Relaxed crystal structures

Sc2Si5Sb3 (R-3m), relaxed in r2SCAN+rVV10:
{"group": "R-3m", "cell": {"a": 3.797, "c": 50.921}, "sites": [["Sc", "6c", 0, 0, 0.1309], ["Si", "3a", 0, 0, 0], ["Si", "6c", 0, 0, 0.0748], ["Si", "6c", 0, 0, 0.238], ["Sb", "3b", 0, 0, 0.5], ["Sb", "6c", 0, 0, 0.3663]]}

Sc2Si5Sb3 (R3m), relaxed in r2SCAN+rVV10:
{"group": "R3m", "cell": {"a": 3.929, "c": 52.59}, "sites": [["Sb", "3a", 0, 0, 0], ["Sc", "3a", 0, 0, 0.7005], ["Sb", "3a", 0, 0, 0.4009], ["Sc", "3a", 0, 0, 0.1001], ["Sb", "3a", 0, 0, 0.8073], ["Si", "3a", 0, 0, 0.5003], ["Si", "3a", 0, 0, 0.5458], ["Si", "3a", 0, 0, 0.2265], ["Si", "3a", 0, 0, 0.2713], ["Si", "3a", 0, 0, 0.9519]]}

Sc2Si5Sb3 (P3m1), relaxed in r2SCAN+rVV10:
{"group": "P3m1", "cell": {"a": 3.944, "c": 35.144}, "sites": [["Sb", "1a", 0, 0, 0], ["Sc", "1b", "1/3", "2/3", 0.0506], ["Sb", "1c", "2/3", "1/3", 0.1006], ["Sc", "1a", 0, 0, 0.1517], ["Sb", "1b", "1/3", "2/3", 0.2017], ["Sc", "1c", "2/3", "1/3", 0.2522], ["Sb", "1a", 0, 0, 0.3023], ["Sc", "1b", "1/3", "2/3", 0.3514], ["Si", "1c", "2/3", "1/3", 0.404], ["Si", "1b", "1/3", "2/3", 0.4295], ["Si", "1b", "1/3", "2/3", 0.496], ["Si", "1a", 0, 0, 0.5166], ["Si", "1a", 0, 0, 0.5831], ["Sb", "1c", "2/3", "1/3", 0.6178], ["Sb", "1a", 0, 0, 0.7176], ["Si", "1b", "1/3", "2/3", 0.7523], ["Si", "1b", "1/3", "2/3", 0.8188], ["Si", "1c", "2/3", "1/3", 0.84], ["Si", "1c", "2/3", "1/3", 0.9071], ["Si", "1a", 0, 0, 0.928]]}

Sc2Si5Sb3 (Cmcm), relaxed in r2SCAN+rVV10:
{"group": "Cmcm", "cell": {"a": 4.041, "b": 59.858, "c": 3.923}, "sites": [["Si", "4c", 0, 0.0112, 0.25], ["Si", "4c", 0, 0.5329, 0.25], ["Si", "4c", 0, 0.4447, 0.25], ["Si", "4c", 0, 0.9229, 0.25], ["Si", "4c", 0, 0.0995, 0.25], ["Sb", "4c", 0, 0.626, 0.25], ["Sc", "4c", 0, 0.6767, 0.25], ["Sb", "4c", 0, 0.826, 0.25], ["Sb", "4c", 0, 0.7261, 0.25], ["Sc", "4c", 0, 0.7759, 0.25]]}

Sc2Si5Sb3 (Cmcm), no spin, relaxed in r2SCAN+rVV10:
{"group": "Cmcm", "cell": {"a": 4.014, "b": 64.094, "c": 3.907}, "sites": [["Si", "4c", 0, 0.0105, 0.25], ["Si", "4c", 0, 0.5309, 0.25], ["Si", "4c", 0, 0.4481, 0.25], ["Si", "4c", 0, 0.9277, 0.25], ["Si", "4c", 0, 0.0933, 0.25], ["Sb", "4c", 0, 0.6189, 0.25], ["Sc", "4c", 0, 0.1829, 0.25], ["Sb", "4c", 0, 0.3221, 0.25], ["Sb", "4c", 0, 0.2281, 0.25], ["Sc", "4c", 0, 0.2747, 0.25]]}

Sc2Si5Sb3 (C2/m), relaxed in r2SCAN+rVV10:
{"group": "C2/m", "cell": {"a": 59.221, "b": 4.034, "c": 7.918, "beta": 90.02}, "sites": [["Si", "4i", 0.0116, 0, 0.1216], ["Si", "4i", 0.0107, 0, 0.6284], ["Si", "4i", 0.5333, 0, 0.1207], ["Si", "4i", 0.5327, 0, 0.6294], ["Si", "4i", 0.4434, 0, 0.1258], ["Si", "4i", 0.446, 0, 0.6239], ["Si", "4i", 0.921, 0, 0.1253], ["Si", "4i", 0.9246, 0, 0.624], ["Si", "4i", 0.0993, 0, 0.137], ["Si", "4i", 0.0994, 0, 0.6136], ["Sb", "4i", 0.6263, 0, 0.1908], ["Sb", "4i", 0.6263, 0, 0.5588], ["Sc", "4i", 0.677, 0, 0.1226], ["Sc", "4i", 0.6768, 0, 0.6272], ["Sb", "4i", 0.8289, 0, 0.125], ["Sb", "4i", 0.826, 0, 0.6253], ["Sb", "4i", 0.7264, 0, 0.1244], ["Sb", "4i", 0.7259, 0, 0.6254], ["Sc", "4i", 0.7769, 0, 0.1249], ["Sc", "4i", 0.7758, 0, 0.6252]]}

Sc2Si5Sb3 (P3m1), relaxed in r2SCAN+rVV10:
{"group": "P3m1", "cell": {"a": 3.957, "c": 138.578}, "sites": [["Sb", "1a", 0, 0, 0], ["Sc", "1b", "1/3", "2/3", 0.0128], ["Sb", "1c", "2/3", "1/3", 0.0255], ["Sc", "1a", 0, 0, 0.0383], ["Sb", "1b", "1/3", "2/3", 0.051], ["Sc", "1c", "2/3", "1/3", 0.0638], ["Sb", "1a", 0, 0, 0.0766], ["Sc", "1b", "1/3", "2/3", 0.0893], ["Sb", "1c", "2/3", "1/3", 0.1021], ["Sc", "1a", 0, 0, 0.1148], ["Sb", "1b", "1/3", "2/3", 0.1276], ["Sc", "1c", "2/3", "1/3", 0.1403], ["Sb", "1a", 0, 0, 0.1531], ["Sc", "1b", "1/3", "2/3", 0.1659], ["Sb", "1c", "2/3", "1/3", 0.1786], ["Sc", "1a", 0, 0, 0.1914], ["Sb", "1b", "1/3", "2/3", 0.2041], ["Sc", "1c", "2/3", "1/3", 0.2169], ["Sb", "1a", 0, 0, 0.2296], ["Sc", "1b", "1/3", "2/3", 0.2424], ["Sb", "1c", "2/3", "1/3", 0.2551], ["Sc", "1a", 0, 0, 0.2679], ["Sb", "1b", "1/3", "2/3", 0.2807], ["Sc", "1c", "2/3", "1/3", 0.2934], ["Sb", "1a", 0, 0, 0.3062], ["Sc", "1b", "1/3", "2/3", 0.3189], ["Sb", "1c", "2/3", "1/3", 0.3317], ["Sc", "1a", 0, 0, 0.3445], ["Sb", "1b", "1/3", "2/3", 0.3572], ["Sc", "1c", "2/3", "1/3", 0.3699], ["Sb", "1a", 0, 0, 0.3826], ["Sc", "1b", "1/3", "2/3", 0.395], ["Si", "1c", "2/3", "1/3", 0.4083], ["Si", "1b", "1/3", "2/3", 0.4148], ["Si", "1b", "1/3", "2/3", 0.4317], ["Si", "1a", 0, 0, 0.4369], ["Si", "1a", 0, 0, 0.4539], ["Si", "1c", "2/3", "1/3", 0.4592], ["Si", "1c", "2/3", "1/3", 0.4762], ["Si", "1b", "1/3", "2/3", 0.4816], ["Si", "1b", "1/3", "2/3", 0.4986], ["Si", "1a", 0, 0, 0.504], ["Si", "1a", 0, 0, 0.521], ["Si", "1c", "2/3", "1/3", 0.5263], ["Si", "1c", "2/3", "1/3", 0.5433], ["Si", "1b", "1/3", "2/3", 0.5487], ["Si", "1b", "1/3", "2/3", 0.5657], ["Si", "1a", 0, 0, 0.571], ["Si", "1a", 0, 0, 0.5881], ["Si", "1c", "2/3", "1/3", 0.5934], ["Si", "1c", "2/3", "1/3", 0.6104], ["Si", "1b", "1/3", "2/3", 0.6157], ["Si", "1b", "1/3", "2/3", 0.6326], ["Sb", "1a", 0, 0, 0.6413], ["Sb", "1c", "2/3", "1/3", 0.6663], ["Sb", "1b", "1/3", "2/3", 0.6783], ["Sb", "1a", 0, 0, 0.7012], ["Sb", "1c", "2/3", "1/3", 0.7132], ["Sb", "1b", "1/3", "2/3", 0.7359], ["Sb", "1a", 0, 0, 0.7479], ["Sb", "1c", "2/3", "1/3", 0.7719], ["Si", "1a", 0, 0, 0.7807], ["Si", "1a", 0, 0, 0.7976], ["Si", "1b", "1/3", "2/3", 0.8029], ["Si", "1b", "1/3", "2/3", 0.8199], ["Si", "1c", "2/3", "1/3", 0.8252], ["Si", "1c", "2/3", "1/3", 0.8422], ["Si", "1a", 0, 0, 0.8476], ["Si", "1a", 0, 0, 0.8646], ["Si", "1b", "1/3", "2/3", 0.8699], ["Si", "1b", "1/3", "2/3", 0.8869], ["Si", "1c", "2/3", "1/3", 0.8923], ["Si", "1c", "2/3", "1/3", 0.9093], ["Si", "1a", 0, 0, 0.9147], ["Si", "1a", 0, 0, 0.9317], ["Si", "1b", "1/3", "2/3", 0.9371], ["Si", "1b", "1/3", "2/3", 0.9541], ["Si", "1c", "2/3", "1/3", 0.9595], ["Si", "1c", "2/3", "1/3", 0.9765], ["Si", "1a", 0, 0, 0.9817]]}

Sc2Si5Sb3 (P-1), relaxed in r2SCAN+rVV10:
{"group": "P-1", "cell": {"a": 8.294, "b": 8.359, "c": 27.722, "alpha": 85.75, "beta": 85.79, "gamma": 90.84}, "sites": [["Si", "2i", 0.7429, 0.4929, 0.0287], ["Si", "2i", 0.1476, 0.2933, 0.0221], ["Si", "2i", 0.5447, 0.0887, 0.0268], ["Si", "2i", 0.9419, 0.898, 0.0269], ["Si", "2i", 0.3413, 0.6955, 0.0221], ["Si", "2i", 0.9375, 0.3676, 0.0746], ["Si", "2i", 0.3318, 0.1862, 0.0748], ["Si", "2i", 0.7303, 0.9804, 0.0787], ["Si", "2i", 0.131, 0.7765, 0.0747], ["Si", "2i", 0.5252, 0.5951, 0.0747], ["Si", "2i", 0.0151, 0.5592, 0.1242], ["Si", "2i", 0.4231, 0.3787, 0.1242], ["Si", "2i", 0.8166, 0.1666, 0.13], ["Si", "2i", 0.2193, 0.9691, 0.1239], ["Si", "2i", 0.6182, 0.7688, 0.13], ["Si", "2i", 0.779, 0.5899, 0.1745], ["Si", "2i", 0.6339, 0.3229, 0.1747], ["Si", "2i", 1.0006, 0.0234, 0.1769], ["Si", "2i", 0.4112, 0.8886, 0.1771], ["Si", "2i", 0.2065, 0.4567, 0.1744], ["Sb", "2i", 0.9283, 0.7586, 0.2366], ["Sb", "2i", 0.4535, 0.1236, 0.237], ["Sb", "2i", 0.1091, 0.2166, 0.2359], ["Sb", "2i", 0.2732, 0.6656, 0.236], ["Sc", "2i", 0.9094, 0.6666, 0.3445], ["Sc", "2i", 0.411, 0.6602, 0.3422], ["Sc", "2i", 0.9179, 0.1689, 0.3413], ["Sc", "2i", 0.4182, 0.1607, 0.3455], ["Sb", "2i", 0.6665, 0.4168, 0.3324], ["Sb", "2i", 0.1644, 0.4141, 0.3426], ["Sb", "2i", 0.6656, 0.9157, 0.3368], ["Sb", "2i", 0.1655, 0.9154, 0.3385], ["Sb", "2i", 0.8874, 0.6381, 0.4477], ["Sb", "2i", 0.3884, 0.6382, 0.4482], ["Sb", "2i", 0.8877, 0.1379, 0.4469], ["Sb", "2i", 0.3884, 0.1376, 0.4492], ["Sc", "2i", 0.6388, 0.3889, 0.4442], ["Sc", "2i", 0.1387, 0.3879, 0.4472], ["Sc", "2i", 0.6384, 0.889, 0.4444], ["Sc", "2i", 0.1384, 0.8883, 0.4465]]}

Sc2Si5Sb3 (P21/m), relaxed in r2SCAN+rVV10:
{"group": "P2_1/m", "cell": {"a": 5.691, "b": 3.908, "c": 42.577, "beta": 93.69}, "sites": [["Sc", "2e", 0.2632, 0.25, 0.0255], ["Sb", "2e", 0.7629, 0.25, 0.0249], ["Sc", "2e", 0.7857, 0.75, 0.0753], ["Sb", "2e", 0.2865, 0.75, 0.0763], ["Sc", "2e", 0.3146, 0.25, 0.1268], ["Sb", "2e", 0.8135, 0.25, 0.1256], ["Sc", "2e", 0.8034, 0.75, 0.1751], ["Sb", "2e", 0.3001, 0.75, 0.1787], ["Si", "2e", 0.5595, 0.75, 0.231], ["Si", "2e", 0.8042, 0.25, 0.2251], ["Si", "2e", 0.0682, 0.25, 0.2705], ["Si", "2e", 0.3107, 0.75, 0.2727], ["Si", "2e", 0.5939, 0.75, 0.3161], ["Si", "2e", 0.839, 0.25, 0.3154], ["Si", "2e", 0.1157, 0.25, 0.3599], ["Si", "2e", 0.3587, 0.75, 0.3602], ["Si", "2e", 0.6376, 0.75, 0.4037], ["Si", "2e", 0.8803, 0.25, 0.4036], ["Sb", "2e", 0.106, 0.25, 0.4594], ["Sb", "2e", 0.4642, 0.75, 0.4591]]}

Sc2Si5Sb3 (P21/m), relaxed in r2SCAN+rVV10:
{"group": "P2_1/m", "cell": {"a": 7.917, "b": 4.041, "c": 59.354, "beta": 90.22}, "sites": [["Sb", "2e", 0.5514, 0.75, 0.0245], ["Sb", "2e", 0.1801, 0.75, 0.023], ["Si", "2e", 0.5996, 0.25, 0.0518], ["Si", "2e", 0.129, 0.25, 0.0505], ["Si", "2e", 0.8671, 0.25, 0.0711], ["Si", "2e", 0.3617, 0.25, 0.0753], ["Si", "2e", 0.8671, 0.75, 0.0936], ["Si", "2e", 0.3629, 0.75, 0.0965], ["Si", "2e", 0.6205, 0.75, 0.117], ["Si", "2e", 0.1105, 0.75, 0.1179], ["Si", "2e", 0.6201, 0.25, 0.1387], ["Si", "2e", 0.1122, 0.25, 0.1398], ["Si", "2e", 0.863, 0.25, 0.1621], ["Si", "2e", 0.3705, 0.25, 0.1611], ["Si", "2e", 0.8628, 0.75, 0.1838], ["Si", "2e", 0.3719, 0.75, 0.1831], ["Si", "2e", 0.6169, 0.75, 0.207], ["Si", "2e", 0.1192, 0.75, 0.2045], ["Si", "2e", 0.6178, 0.25, 0.2294], ["Si", "2e", 0.1197, 0.25, 0.2258], ["Si", "2e", 0.8812, 0.25, 0.2496], ["Si", "2e", 0.3575, 0.25, 0.2499], ["Sb", "2e", 0.9353, 0.75, 0.2765], ["Sb", "2e", 0.3033, 0.75, 0.2767], ["Sc", "2e", 0.8678, 0.75, 0.327], ["Sc", "2e", 0.3722, 0.75, 0.3272], ["Sb", "2e", 0.6197, 0.25, 0.3217], ["Sb", "2e", 0.1199, 0.25, 0.3245], ["Sb", "2e", 0.871, 0.75, 0.376], ["Sb", "2e", 0.3718, 0.75, 0.3761], ["Sc", "2e", 0.6213, 0.25, 0.3738], ["Sc", "2e", 0.1214, 0.25, 0.3748], ["Sc", "2e", 0.8727, 0.75, 0.4256], ["Sc", "2e", 0.373, 0.75, 0.4257], ["Sb", "2e", 0.6228, 0.25, 0.4245], ["Sb", "2e", 0.1228, 0.25, 0.425], ["Sb", "2e", 0.8742, 0.75, 0.4753], ["Sb", "2e", 0.3744, 0.75, 0.4754], ["Sc", "2e", 0.6242, 0.25, 0.4746], ["Sc", "2e", 0.1243, 0.25, 0.4749]]}

Sc2Si5Sb3 (Cm), relaxed in r2SCAN+rVV10:
{"group": "Cm", "cell": {"a": 22.365, "b": 3.645, "c": 6.48, "beta": 113.3}, "sites": [["Sb", "2a", 0, 0, 0], ["Sc", "2a", -0.0004, 0, 0.5442], ["Si", "2a", 0.1041, 0, 0.3647], ["Si", "2a", 0.5985, 0, 0.5783], ["Sb", "2a", 0.1899, 0, 0.151], ["Si", "2a", 0.7, 0, 0.8718], ["Sb", "2a", 0.7969, 0, 0.7252], ["Sc", "2a", 0.8027, 0, 0.2717], ["Si", "2a", 0.8991, 0, 0.0988], ["Si", "2a", 0.4014, 0, 0.347]]}

Sc2Si5Sb3 (R3m), no spin, relaxed in r2SCAN+rVV10:
{"group": "R3m", "cell": {"a": 3.937, "c": 155.4}, "sites": [["Sb", "3a", 0, 0, 0], ["Sc", "3a", 0, 0, 0.6789], ["Sb", "3a", 0, 0, 0.357], ["Sc", "3a", 0, 0, 0.0351], ["Sb", "3a", 0, 0, 0.7133], ["Sc", "3a", 0, 0, 0.3913], ["Sb", "3a", 0, 0, 0.0695], ["Sc", "3a", 0, 0, 0.7476], ["Sb", "3a", 0, 0, 0.4256], ["Sc", "3a", 0, 0, 0.1037], ["Sb", "3a", 0, 0, 0.7818], ["Sc", "3a", 0, 0, 0.4596], ["Si", "3a", 0, 0, 0.1381], ["Si", "3a", 0, 0, 0.4773], ["Si", "3a", 0, 0, 0.4923], ["Si", "3a", 0, 0, 0.8303], ["Si", "3a", 0, 0, 0.8455], ["Si", "3a", 0, 0, 0.1836], ["Si", "3a", 0, 0, 0.1988], ["Si", "3a", 0, 0, 0.537], ["Si", "3a", 0, 0, 0.5521], ["Si", "3a", 0, 0, 0.8903], ["Si", "3a", 0, 0, 0.9054], ["Si", "3a", 0, 0, 0.2436], ["Si", "3a", 0, 0, 0.2588], ["Si", "3a", 0, 0, 0.5969], ["Si", "3a", 0, 0, 0.6119], ["Sb", "3a", 0, 0, 0.9532], ["Sb", "3a", 0, 0, 0.6407], ["Sb", "3a", 0, 0, 0.3186]]}

Sc2Si5Sb3 (P3m1), no spin, relaxed in r2SCAN+rVV10:
{"group": "P3m1", "cell": {"a": 3.955, "c": 34.812}, "sites": [["Sb", "1a", 0, 0, 0], ["Sc", "1b", "1/3", "2/3", 0.0509], ["Sb", "1c", "2/3", "1/3", 0.1013], ["Sc", "1a", 0, 0, 0.1525], ["Sb", "1b", "1/3", "2/3", 0.2032], ["Sc", "1c", "2/3", "1/3", 0.2539], ["Sb", "1a", 0, 0, 0.305], ["Sc", "1b", "1/3", "2/3", 0.3557], ["Si", "1c", "2/3", "1/3", 0.4037], ["Si", "1a", 0, 0, 0.4234], ["Si", "1a", 0, 0, 0.4907], ["Si", "1b", "1/3", "2/3", 0.5108], ["Si", "1b", "1/3", "2/3", 0.5781], ["Sb", "1c", "2/3", "1/3", 0.613], ["Sb", "1a", 0, 0, 0.7152], ["Si", "1b", "1/3", "2/3", 0.7501], ["Si", "1b", "1/3", "2/3", 0.8173], ["Si", "1c", "2/3", "1/3", 0.8385], ["Si", "1c", "2/3", "1/3", 0.9063], ["Si", "1a", 0, 0, 0.9273]]}
